Relaxed structures: Pm-3m BaZrO3(110) on Fd-3m Gd2Ti2O7(110)

3 cells of BaZrO3(110) on 1 of Gd2Ti2O7(110), with [1-11] along [1-10]; the film is strained by −1.4% and −1.4% in the plane and +1.0% along its normal. The learned potential PET-MAD placed the film on the substrate, for up to three pairs of terminations. DFT then relaxed up to 6 Å on each side of the interface, with the rest of the substrate held and the rest of the film rigid, and the same atoms of each slab alone.

The interface (21 Ba, 24 Gd, 147 O, 24 Ti and 21 Zr atoms), relaxed in r2SCAN+rVV10:
237
Lattice="7.1646 0 0 0 10.1322 0 0 0 56" pbc="T T F"
O 2.019 7.668 6.593
O 5.14 7.67 6.591
Ti 3.579 8.652 6.942
Gd 7.162 9.117 6.917
O 2.165 0.037 7.124
O 5.001 0.038 7.124
O 0.003 0.844 8.256
O 3.583 1.971 8.531
O -0.001 4.925 8.469
O 3.581 5.237 8.538
Ti 1.88 1.105 8.623
Ti 5.284 1.106 8.621
Gd 1.806 6.44 8.566
Gd 5.359 6.439 8.566
O 7.163 7.857 8.599
O 3.582 8.11 8.656
O 1.452 2.629 9.846
O 5.713 2.629 9.843
Gd 3.585 3.728 10.041
Ti 0 3.934 10.022
O 2.018 10.125 10.055
O 5.145 10.126 10.055
Gd 0.002 8.747 10.544
Ti 3.584 8.808 10.512
O 1.447 5.11 10.659
O 5.716 5.109 10.656
O 2.129 7.631 10.701
O 5.037 7.632 10.702
O 3.581 2.607 12.043
Gd 1.729 1.419 12.115
Gd 5.431 1.415 12.119
O 7.163 3.006 12.105
Ti 1.809 6.254 12.132
Ti 5.376 6.258 12.132
O 0 7.163 12.145
O 3.583 9.737 12.106
O 7.163 0.065 12.163
O 3.585 5.589 12.168
O 1.461 5.066 13.565
O 5.704 5.066 13.565
O 2.122 7.599 13.565
O 5.043 7.599 13.565
Ti 0 3.8 13.895
Gd 3.582 3.8 13.895
Gd 0 8.866 13.895
Ti 3.582 8.866 13.895
O 2.122 0 14.226
O 5.043 0 14.226
O 1.461 2.533 14.226
O 5.704 2.533 14.226
O 0 0.468 15.686
Ti 1.791 1.266 15.686
Ti 5.373 1.266 15.686
O 3.582 2.066 15.686
O 0 4.598 15.686
O 3.582 5.066 15.686
Gd 1.791 6.333 15.686
Gd 5.373 6.333 15.686
O 0 7.599 15.686
O 3.582 8.067 15.686
O 2.122 0 17.147
O 5.043 0 17.147
O 1.461 2.533 17.147
O 5.704 2.533 17.147
Ti 0 3.8 17.478
Gd 3.582 3.8 17.478
Gd 0 8.866 17.478
Ti 3.582 8.866 17.478
O 1.461 5.066 17.808
O 5.704 5.066 17.808
O 2.122 7.599 17.808
O 5.043 7.599 17.808
O 0 0 19.269
Gd 1.791 1.266 19.269
Gd 5.373 1.266 19.269
O 3.582 2.533 19.269
O 0 3.001 19.269
O 3.582 5.534 19.269
Ti 1.791 6.333 19.269
Ti 5.373 6.333 19.269
O 0 7.132 19.269
O 3.582 9.665 19.269
O 1.461 5.066 20.729
O 5.704 5.066 20.729
O 2.122 7.599 20.729
O 5.043 7.599 20.729
Ti 0 3.8 21.06
Gd 3.582 3.8 21.06
Gd 0 8.866 21.06
Ti 3.582 8.866 21.06
O 2.122 0 21.391
O 5.043 0 21.391
O 1.461 2.533 21.391
O 5.704 2.533 21.391
O 7.161 0.479 22.849
Ti 5.367 1.232 22.807
O 3.579 2.044 22.818
O 0.034 4.623 22.846
O 3.558 5.119 22.817
Gd 1.806 6.426 22.762
Gd 5.317 6.456 22.849
Ti 1.776 1.197 22.857
O 0.002 7.667 22.91
O 3.572 8.105 22.851
O 1.395 2.598 24.145
O 5.029 0.058 24.336
O 5.682 2.557 24.253
O 2.168 0.041 24.372
Gd 3.469 3.672 24.5
Ti 7.141 3.689 24.518
O 5.669 5.079 24.832
Gd 0.042 8.881 24.853
Ti 3.627 9.007 24.866
O 5.074 7.676 25.009
O 1.423 5.026 25.062
O 2.149 7.664 25.07
Ti 5.46 6.197 26.213
O 3.517 2.576 26.295
Ti 1.748 6.302 26.285
Gd 5.381 1.339 26.361
O 7.065 2.979 26.415
O 3.607 5.7 26.359
O 0.021 7.075 26.416
O 7.14 0.05 26.576
O 3.707 9.7 26.614
Gd 1.894 1.023 26.998
O 5.865 5.063 27.65
Ti 0.343 3.963 27.936
Gd 3.725 4.072 27.997
O 1.59 5.422 28.092
O 1.803 2.85 28.262
O 4.685 1.911 28.584
O 1.806 0.064 29.104
O 4.139 6.775 29.186
Ba 4.17 9.321 29.371
O 6.81 3.562 29.548
O 3.883 4.12 30.274
O 1.44 7.487 30.39
O 6.392 0.699 30.506
Zr 5.285 2.416 30.469
Zr 2.859 6.049 30.483
Ba 6.34 5.957 30.467
Zr 0.642 9.357 30.534
Ba 1.68 2.434 30.722
O 6.35 8.363 31.812
O 3.992 1.614 31.879
O 1.575 4.968 31.85
O 6.3 3.268 32.119
O 3.926 6.633 32.062
O 1.59 10.028 32.087
Zr 0.448 4.205 33.44
Zr 5.245 7.618 33.409
Zr 2.903 0.804 33.486
Ba 6.429 0.821 33.486
O 1.669 2.498 33.504
Ba 4.046 4.212 33.489
O 6.431 5.904 33.455
Ba 1.663 7.561 33.527
O 4.051 9.262 33.601
O 4.052 1.667 34.949
O 1.663 5.045 34.949
O 6.44 8.422 34.949
O 6.442 3.359 34.952
O 4.054 6.736 34.952
O 1.666 10.114 34.952
O 6.439 0.822 36.447
Ba 1.664 2.513 36.447
Zr 5.246 2.512 36.447
O 4.051 4.2 36.447
Zr 2.858 5.889 36.447
Ba 6.441 5.89 36.447
O 1.663 7.577 36.447
Zr 0.47 9.267 36.447
Ba 4.053 9.267 36.447
O 4.054 1.67 37.948
O 6.44 3.356 37.945
O 1.666 5.047 37.948
O 4.052 6.733 37.945
O 6.442 8.425 37.948
O 1.663 10.111 37.945
Zr 2.858 0.823 39.443
Ba 6.441 0.824 39.443
O 1.663 2.511 39.442
Zr 0.47 4.201 39.443
Ba 4.053 4.201 39.443
O 6.439 5.888 39.442
Ba 1.664 7.579 39.443
Zr 5.246 7.578 39.443
O 4.051 9.266 39.442
O 4.052 1.667 40.941
O 6.442 3.359 40.944
O 1.663 5.045 40.941
O 4.054 6.736 40.944
O 6.44 8.422 40.941
O 1.666 10.114 40.944
O 6.439 0.822 42.438
Ba 1.664 2.513 42.439
Zr 5.246 2.512 42.439
O 4.051 4.2 42.438
Zr 2.858 5.889 42.439
Ba 6.441 5.89 42.439
O 1.663 7.577 42.438
Zr 0.47 9.267 42.439
Ba 4.053 9.267 42.439
O 4.054 1.67 43.94
O 6.44 3.356 43.936
O 1.666 5.047 43.94
O 4.052 6.733 43.936
O 6.442 8.425 43.94
O 1.663 10.111 43.936
Zr 2.888 0.842 45.449
Ba 6.447 0.823 45.399
O 1.644 2.497 45.446
Zr 0.5 4.22 45.449
Ba 4.059 4.2 45.399
O 6.421 5.874 45.446
Ba 1.671 7.578 45.399
Zr 5.276 7.597 45.449
O 4.032 9.252 45.446
O 6.302 3.258 46.775
O 3.914 6.636 46.775
O 1.526 10.013 46.775
O 3.966 1.608 47.036
O 1.578 4.985 47.036
O 6.354 8.362 47.036
Zr 5.428 2.637 48.427
Zr 3.04 6.014 48.427
Zr 0.652 9.392 48.427
Ba 1.713 2.543 48.464
Ba 6.489 5.921 48.464
Ba 4.101 9.298 48.464
O 6.288 0.713 48.597
O 3.9 4.091 48.597
O 1.512 7.468 48.597
O 1.958 0.187 49.489
O 6.734 3.564 49.489
O 4.346 6.942 49.489

The strained slab of Pm-3m BaZrO3(110) alone (21 Ba, 63 O and 21 Zr atoms), relaxed in r2SCAN+rVV10:
105
Lattice="7.1646 0 0 0 10.1322 0 0 0 33.6" pbc="T T F"
O 1.939 0.178 6.761
O 6.716 3.556 6.761
O 4.327 6.933 6.761
O 6.276 0.712 7.651
O 3.889 4.09 7.653
O 1.501 7.468 7.654
Ba 1.698 2.542 7.767
Zr 5.41 2.633 7.824
Ba 6.475 5.919 7.767
Zr 3.022 6.01 7.824
Ba 4.087 9.296 7.768
Zr 0.634 9.388 7.824
O 3.96 1.606 9.206
O 1.571 4.984 9.205
O 6.348 8.362 9.206
O 6.294 3.256 9.476
O 3.905 6.633 9.476
O 1.516 10.013 9.476
Zr 2.879 0.843 10.793
Ba 6.439 0.828 10.848
O 1.638 2.498 10.801
Zr 0.491 4.221 10.793
Ba 4.052 4.205 10.848
O 6.414 5.875 10.8
Ba 1.664 7.583 10.847
Zr 5.268 7.598 10.794
O 4.025 9.252 10.8
O 4.046 1.667 12.307
O 6.437 3.358 12.31
O 1.658 5.044 12.307
O 4.048 6.736 12.31
O 6.434 8.422 12.307
O 1.66 10.113 12.31
O 6.434 0.822 13.804
Ba 1.659 2.512 13.805
Zr 5.24 2.512 13.805
O 4.046 4.2 13.804
Zr 2.852 5.889 13.805
Ba 6.435 5.89 13.805
O 1.657 7.577 13.804
Zr 0.464 9.267 13.805
Ba 4.047 9.267 13.805
O 4.048 1.67 15.306
O 6.434 3.356 15.303
O 1.66 5.047 15.306
O 4.046 6.733 15.303
O 6.437 8.425 15.306
O 1.658 10.111 15.303
Zr 2.852 0.823 16.801
Ba 6.435 0.824 16.801
O 1.657 2.511 16.8
Zr 0.464 4.2 16.801
Ba 4.047 4.201 16.801
O 6.434 5.888 16.8
Ba 1.659 7.578 16.801
Zr 5.24 7.578 16.801
O 4.046 9.266 16.8
O 4.046 1.667 18.298
O 6.437 3.358 18.302
O 1.658 5.044 18.298
O 4.048 6.736 18.302
O 6.434 8.422 18.298
O 1.66 10.113 18.302
O 6.434 0.822 19.796
Ba 1.659 2.512 19.797
Zr 5.24 2.512 19.797
O 4.046 4.2 19.796
Zr 2.852 5.889 19.797
Ba 6.435 5.89 19.797
O 1.657 7.577 19.796
Zr 0.464 9.267 19.797
Ba 4.047 9.267 19.797
O 4.048 1.67 21.298
O 6.434 3.356 21.294
O 1.66 5.047 21.298
O 4.046 6.733 21.294
O 6.437 8.425 21.298
O 1.658 10.111 21.294
Zr 2.882 0.842 22.806
Ba 6.441 0.823 22.757
O 1.639 2.497 22.804
Zr 0.494 4.219 22.806
Ba 4.053 4.2 22.757
O 6.415 5.874 22.804
Ba 1.665 7.577 22.757
Zr 5.27 7.597 22.806
O 4.027 9.252 22.804
O 6.297 3.258 24.132
O 3.908 6.636 24.132
O 1.52 10.013 24.132
O 3.961 1.607 24.394
O 1.572 4.985 24.394
O 6.349 8.362 24.394
Ba 1.707 2.543 25.822
Zr 5.423 2.637 25.785
Ba 6.484 5.921 25.822
Zr 3.034 6.014 25.785
Ba 4.096 9.298 25.822
Zr 0.646 9.392 25.785
O 6.282 0.713 25.954
O 3.894 4.09 25.954
O 1.506 7.468 25.954
O 1.952 0.187 26.846
O 6.729 3.564 26.846
O 4.34 6.942 26.846
